Relaxed structures: Pm-3m Cu3Au(100) on Fm-3m HoN(100)

4 cells of Cu3Au(100) on 5 of HoN(100), with [001] along [01-3]; the film is strained by +2.8% and +2.8% in the plane and −3.9% along its normal. The learned potential PET-MAD placed the film on the substrate, for up to three pairs of terminations. DFT then relaxed up to 6 Å on each side of the interface, with the rest of the substrate held and the rest of the film rigid, and the same atoms of each slab alone.

The interface (16 Au, 48 Cu, 50 Ho and 50 N atoms), relaxed in r2SCAN+rVV10:
164
Lattice="3.4255 6.8509 0 -6.8509 3.4255 0 0 0 50.4" pbc="T T F"
Ho -1.713 1.711 6.835
Ho -5.138 5.136 6.835
Ho -1.713 5.136 6.835
Ho 1.713 5.136 6.835
Ho -1.713 8.562 6.835
N -3.43 3.423 6.877
N -0.004 3.423 6.877
N -3.43 6.848 6.877
N -0.004 6.848 6.877
N 3.421 6.848 6.877
N -1.717 1.713 9.212
Ho -6.849 3.425 9.23
Ho -3.423 3.425 9.23
Ho 0.002 3.425 9.23
N -5.142 5.138 9.212
N -1.717 5.138 9.212
N 1.709 5.138 9.212
Ho -3.423 6.851 9.23
Ho 0.002 6.851 9.23
N -1.717 8.563 9.212
N 0 0 11.699
Ho -1.713 1.713 11.699
N -3.425 3.425 11.699
N 0 3.425 11.699
Ho -5.138 5.138 11.699
Ho -1.713 5.138 11.699
Ho 1.713 5.138 11.699
N -3.425 6.851 11.699
N 0 6.851 11.699
Ho -1.713 8.564 11.699
Ho 0 0 14.121
N -1.713 1.713 14.121
Ho -3.425 3.425 14.121
Ho 0 3.425 14.121
N -5.138 5.138 14.121
N -1.713 5.138 14.121
N 1.713 5.138 14.121
Ho -3.425 6.851 14.121
Ho 0 6.851 14.121
N -1.713 8.564 14.121
N 0 0 16.543
Ho -1.713 1.713 16.543
N -3.425 3.425 16.543
N 0 3.425 16.543
Ho -5.138 5.138 16.543
Ho -1.713 5.138 16.543
Ho 1.713 5.138 16.543
N -3.425 6.851 16.543
N 0 6.851 16.543
Ho -1.713 8.564 16.543
Ho 0 0 18.965
N -1.713 1.713 18.965
Ho -3.425 3.425 18.965
Ho 0 3.425 18.965
N -5.138 5.138 18.965
N -1.713 5.138 18.965
N 1.713 5.138 18.965
Ho -3.425 6.851 18.965
Ho 0 6.851 18.965
N -1.713 8.564 18.965
N 0 0 21.388
Ho -1.713 1.713 21.388
N -3.425 3.425 21.388
N 0 3.425 21.388
Ho -5.138 5.138 21.388
Ho -1.713 5.138 21.388
Ho 1.713 5.138 21.388
N -3.425 6.851 21.388
N 0 6.851 21.388
Ho -1.713 8.564 21.388
Ho 0 0 23.81
N -1.713 1.713 23.81
Ho -3.425 3.425 23.81
Ho 0 3.425 23.81
N -5.138 5.138 23.81
N -1.713 5.138 23.81
N 1.713 5.138 23.81
Ho -3.425 6.851 23.81
Ho 0 6.851 23.81
N -1.713 8.564 23.81
Ho -1.714 1.723 26.247
Ho -5.16 5.133 26.214
Ho -1.708 5.121 26.221
Ho 1.716 5.149 26.228
N -3.43 6.856 26.221
N 0.009 6.852 26.244
Ho -1.716 8.569 26.232
N -3.432 3.417 26.251
N -0.006 3.428 26.259
N 3.419 6.852 26.26
N -5.162 5.141 28.497
N -1.696 5.118 28.511
Ho -3.459 6.828 28.54
N -1.74 1.726 28.609
Ho -3.481 3.445 28.649
N 1.741 5.149 28.581
Ho 0.022 6.846 28.596
N -1.723 8.52 28.574
Ho 0.013 3.425 28.67
Ho -6.831 3.46 28.684
Cu -1.727 5.351 30.408
Cu 1.953 5.167 30.546
Cu -1.779 8.039 30.524
Cu -1.949 1.784 30.584
Cu 0.434 2.146 31.303
Cu -4.037 6.336 31.278
Cu -5.669 3.307 31.492
Cu -3.316 3.92 31.479
Cu 0.116 6.442 31.643
Au 2.408 7.234 32.571
Au 1.024 4.172 32.708
Cu -3.212 8.233 32.692
Au -0.484 8.697 32.692
Cu -1.405 3.071 32.751
Au -2.106 5.747 32.832
Cu -4.864 4.916 33.115
Cu -5.77 3.053 34.426
Cu 0.186 2.242 34.499
Cu -3.12 3.881 34.483
Cu -3.988 6.63 34.543
Cu -2.279 1.375 34.592
Cu -0.585 4.776 34.602
Cu 1.987 5.674 34.569
Cu -1.474 7.411 34.631
Au -0.588 0.528 36.32
Au -4.013 2.24 36.32
Cu -1.444 3.097 36.32
Au 1.125 3.953 36.32
Cu -4.87 4.809 36.32
Au -2.301 5.666 36.32
Cu 0.268 6.522 36.32
Cu -3.157 8.235 36.32
Cu -2.301 1.384 38.111
Cu 0.268 2.24 38.111
Cu -5.726 3.097 38.111
Cu -3.157 3.953 38.111
Cu -0.588 4.809 38.111
Cu 1.981 5.666 38.111
Cu -4.013 6.522 38.111
Cu -1.444 7.378 38.111
Au -0.588 0.528 39.879
Au -4.014 2.241 39.879
Cu -1.446 3.096 39.892
Au 1.125 3.954 39.879
Cu -4.871 4.808 39.892
Au -2.301 5.667 39.879
Cu 0.267 6.521 39.892
Cu -3.159 8.234 39.892
Cu -2.303 1.38 41.676
Cu 0.269 2.239 41.675
Cu -5.729 3.093 41.676
Cu -3.157 3.952 41.675
Cu -0.59 4.805 41.676
Cu 1.982 5.665 41.675
Cu -4.016 6.518 41.676
Cu -1.444 7.377 41.675
Cu -1.445 3.095 43.317
Cu -4.871 4.808 43.317
Cu 0.267 6.52 43.317
Cu -3.158 8.233 43.317
Au -0.59 0.528 43.462
Au -4.016 2.241 43.462
Au 1.123 3.954 43.462
Au -2.303 5.667 43.462

The strained slab of Pm-3m Cu3Au(100) alone (16 Au and 48 Cu atoms), relaxed in r2SCAN+rVV10:
64
Lattice="3.4255 6.8509 0 -6.8509 3.4255 0 0 0 25.6" pbc="T T F"
Cu -2.335 1.382 6.647
Cu 0.234 2.239 6.647
Cu -5.76 3.094 6.647
Cu -3.192 3.952 6.647
Cu -0.622 4.807 6.647
Cu 1.946 5.664 6.647
Cu -4.048 6.52 6.647
Cu -1.479 7.377 6.647
Au -0.622 0.526 8.339
Au -4.048 2.238 8.339
Cu -1.479 3.095 8.338
Au 1.091 3.951 8.339
Cu -4.904 4.807 8.338
Au -2.335 5.664 8.339
Cu 0.234 6.52 8.338
Cu -3.191 8.233 8.338
Cu -2.335 1.382 10.106
Cu 0.234 2.239 10.106
Cu -5.76 3.095 10.106
Cu -3.191 3.951 10.106
Cu -0.622 4.808 10.106
Cu 1.947 5.664 10.106
Cu -4.047 6.52 10.106
Cu -1.479 7.377 10.106
Au -0.622 0.526 11.878
Au -4.047 2.239 11.878
Cu -1.478 3.095 11.878
Au 1.091 3.951 11.878
Cu -4.903 4.808 11.878
Au -2.334 5.664 11.878
Cu 0.235 6.52 11.878
Cu -3.191 8.233 11.878
Cu -2.334 1.382 13.669
Cu 0.235 2.239 13.669
Cu -5.76 3.095 13.669
Cu -3.191 3.951 13.669
Cu -0.622 4.808 13.669
Cu 1.948 5.664 13.669
Cu -4.047 6.52 13.669
Cu -1.478 7.377 13.669
Au -0.622 0.527 15.437
Au -4.047 2.239 15.437
Au 1.091 3.952 15.437
Au -2.334 5.665 15.437
Cu -1.48 3.094 15.45
Cu -4.905 4.807 15.45
Cu 0.233 6.519 15.45
Cu -3.192 8.232 15.45
Cu -2.337 1.378 17.234
Cu 0.235 2.237 17.234
Cu -5.762 3.091 17.234
Cu -3.19 3.95 17.234
Cu -0.624 4.804 17.234
Cu 1.948 5.663 17.234
Cu -4.049 6.516 17.234
Cu -1.477 7.376 17.234
Cu -1.479 3.093 18.875
Cu -4.904 4.806 18.875
Cu 0.234 6.519 18.875
Cu -3.192 8.231 18.875
Au -0.624 0.527 19.02
Au -4.049 2.239 19.02
Au 1.089 3.952 19.02
Au -2.336 5.665 19.02

The interface (16 Au, 48 Cu, 50 Ho and 50 N atoms), relaxed in r2SCAN+rVV10:
164
Lattice="3.4255 6.8509 0 -6.8509 3.4255 0 0 0 50.4" pbc="T T F"
Ho -1.713 1.711 6.728
Ho -5.138 5.136 6.728
Ho -1.713 5.136 6.728
Ho 1.713 5.136 6.728
Ho -1.713 8.562 6.728
N -3.43 3.423 6.77
N -0.004 3.423 6.77
N -3.43 6.848 6.77
N -0.004 6.848 6.77
N 3.421 6.848 6.77
N -1.717 1.713 9.105
Ho -6.849 3.425 9.123
Ho -3.423 3.425 9.123
Ho 0.002 3.425 9.123
N -5.142 5.138 9.105
N -1.717 5.138 9.105
N 1.709 5.138 9.105
Ho -3.423 6.851 9.123
Ho 0.002 6.851 9.123
N -1.717 8.563 9.105
N 0 0 11.592
Ho -1.713 1.713 11.592
N -3.425 3.425 11.592
N 0 3.425 11.592
Ho -5.138 5.138 11.592
Ho -1.713 5.138 11.592
Ho 1.713 5.138 11.592
N -3.425 6.851 11.592
N 0 6.851 11.592
Ho -1.713 8.564 11.592
Ho 0 0 14.014
N -1.713 1.713 14.014
Ho -3.425 3.425 14.014
Ho 0 3.425 14.014
N -5.138 5.138 14.014
N -1.713 5.138 14.014
N 1.713 5.138 14.014
Ho -3.425 6.851 14.014
Ho 0 6.851 14.014
N -1.713 8.564 14.014
N 0 0 16.436
Ho -1.713 1.713 16.436
N -3.425 3.425 16.436
N 0 3.425 16.436
Ho -5.138 5.138 16.436
Ho -1.713 5.138 16.436
Ho 1.713 5.138 16.436
N -3.425 6.851 16.436
N 0 6.851 16.436
Ho -1.713 8.564 16.436
Ho 0 0 18.859
N -1.713 1.713 18.859
Ho -3.425 3.425 18.859
Ho 0 3.425 18.859
N -5.138 5.138 18.859
N -1.713 5.138 18.859
N 1.713 5.138 18.859
Ho -3.425 6.851 18.859
Ho 0 6.851 18.859
N -1.713 8.564 18.859
N 0 0 21.281
Ho -1.713 1.713 21.281
N -3.425 3.425 21.281
N 0 3.425 21.281
Ho -5.138 5.138 21.281
Ho -1.713 5.138 21.281
Ho 1.713 5.138 21.281
N -3.425 6.851 21.281
N 0 6.851 21.281
Ho -1.713 8.564 21.281
Ho 0 0 23.703
N -1.713 1.713 23.703
Ho -3.425 3.425 23.703
Ho 0 3.425 23.703
N -5.138 5.138 23.703
N -1.713 5.138 23.703
N 1.713 5.138 23.703
Ho -3.425 6.851 23.703
Ho 0 6.851 23.703
N -1.713 8.564 23.703
N -0.001 0.006 26.134
Ho -1.713 1.712 26.123
N -3.425 3.418 26.136
N -0.009 3.424 26.134
Ho -1.728 5.14 26.122
Ho 1.724 5.134 26.119
Ho -5.136 5.15 26.12
N -3.426 6.849 26.142
N 0.004 6.851 26.135
Ho -1.716 8.548 26.12
N -1.738 5.113 28.436
N -5.161 5.153 28.427
N 1.722 5.157 28.418
N -1.693 8.543 28.425
N -1.71 1.713 28.509
Ho -3.462 3.392 28.504
Ho -6.818 3.452 28.502
Ho -0.028 3.458 28.503
Ho 0.03 6.815 28.503
Ho -3.432 6.853 28.591
Cu -1.691 1.733 30.577
Au 1.037 2.544 31.034
Au -2.423 4.482 30.983
Au -0.95 7.832 31.025
Au 2.563 5.919 31.07
Cu -5.09 3.48 31.264
Cu 0.072 5.189 31.264
Cu -3.375 6.903 31.54
Cu -0.077 0.91 32.746
Cu -3.235 2.639 32.713
Cu -0.803 3.352 32.726
Cu 0.895 7.044 32.733
Cu 1.667 4.302 32.916
Cu -4.195 5.085 32.9
Cu -1.56 6.055 32.904
Cu -2.524 8.709 32.92
Cu -1.662 1.765 34.607
Au 0.887 2.571 34.609
Cu -5.081 3.477 34.616
Au -2.47 4.306 34.609
Cu 0.054 5.187 34.616
Au 2.577 6.067 34.608
Cu -3.37 6.897 34.566
Au -0.777 7.8 34.609
Cu 0.054 0.904 36.38
Cu -3.371 2.617 36.38
Cu -0.802 3.474 36.38
Cu 1.767 4.33 36.38
Cu -4.228 5.186 36.38
Cu -1.659 6.043 36.38
Cu 0.91 6.899 36.38
Cu -2.515 8.612 36.38
Cu -1.659 1.761 38.171
Au 0.91 2.617 38.171
Cu -5.084 3.474 38.171
Au -2.515 4.33 38.171
Cu 0.054 5.186 38.171
Au 2.623 6.043 38.171
Cu -3.371 6.899 38.171
Au -0.802 7.755 38.171
Cu 0.047 0.907 39.951
Cu -3.378 2.62 39.951
Cu -0.803 3.473 39.95
Cu 1.76 4.333 39.951
Cu -4.229 5.186 39.95
Cu -1.666 6.045 39.951
Cu 0.91 6.898 39.95
Cu -2.516 8.611 39.95
Au 0.911 2.617 41.746
Au -2.515 4.33 41.746
Au 2.624 6.043 41.746
Au -0.802 7.756 41.746
Cu -1.659 1.762 41.75
Cu -5.085 3.474 41.75
Cu 0.054 5.187 41.75
Cu -3.372 6.9 41.75
Cu 0.052 0.904 43.469
Cu -3.374 2.617 43.469
Cu -0.805 3.472 43.469
Cu 1.765 4.329 43.469
Cu -4.23 5.185 43.469
Cu -1.661 6.042 43.469
Cu 0.908 6.898 43.469
Cu -2.518 8.61 43.469

The strained slab of Pm-3m Cu3Au(100) alone (16 Au and 48 Cu atoms), relaxed in r2SCAN+rVV10:
64
Lattice="3.4255 6.8509 0 -6.8509 3.4255 0 0 0 25.6" pbc="T T F"
Au 0.905 2.615 6.623
Au -2.521 4.327 6.623
Au 2.618 6.04 6.623
Au -0.808 7.753 6.623
Cu -1.664 1.758 6.778
Cu -5.09 3.471 6.778
Cu 0.048 5.184 6.778
Cu -3.377 6.896 6.778
Cu 0.048 0.902 8.393
Cu -3.377 2.615 8.393
Cu -0.807 3.471 8.393
Cu 1.761 4.327 8.393
Cu -4.233 5.183 8.393
Cu -1.664 6.04 8.393
Cu 0.905 6.896 8.393
Cu -2.52 8.609 8.393
Cu -1.664 1.758 10.144
Cu -5.089 3.47 10.144
Cu 0.049 5.183 10.144
Cu -3.376 6.896 10.144
Au 0.906 2.614 10.166
Au -2.52 4.327 10.166
Au 2.618 6.04 10.166
Au -0.807 7.752 10.166
Cu 0.049 0.901 11.93
Cu -3.376 2.614 11.93
Cu -0.807 3.47 11.93
Cu 1.762 4.327 11.93
Cu -4.232 5.183 11.93
Cu -1.663 6.04 11.93
Cu 0.906 6.896 11.93
Cu -2.52 8.609 11.93
Cu -1.663 1.758 13.721
Au 0.906 2.614 13.721
Cu -5.089 3.47 13.721
Au -2.52 4.327 13.721
Cu 0.049 5.183 13.721
Au 2.618 6.04 13.721
Cu -3.376 6.896 13.721
Au -0.807 7.752 13.721
Cu 0.042 0.904 15.501
Cu -3.383 2.617 15.501
Cu -0.808 3.47 15.501
Cu 1.755 4.33 15.501
Cu -4.233 5.182 15.501
Cu -1.67 6.042 15.501
Cu 0.905 6.895 15.501
Cu -2.521 8.608 15.501
Cu -1.664 1.758 17.3
Au 0.906 2.614 17.296
Cu -5.089 3.471 17.3
Au -2.519 4.327 17.296
Cu 0.049 5.184 17.3
Au 2.619 6.04 17.296
Cu -3.377 6.896 17.3
Au -0.807 7.752 17.296
Cu 0.047 0.901 19.02
Cu -3.378 2.614 19.02
Cu -0.81 3.469 19.019
Cu 1.76 4.326 19.02
Cu -4.235 5.182 19.019
Cu -1.666 6.039 19.02
Cu 0.903 6.895 19.019
Cu -2.522 8.607 19.019
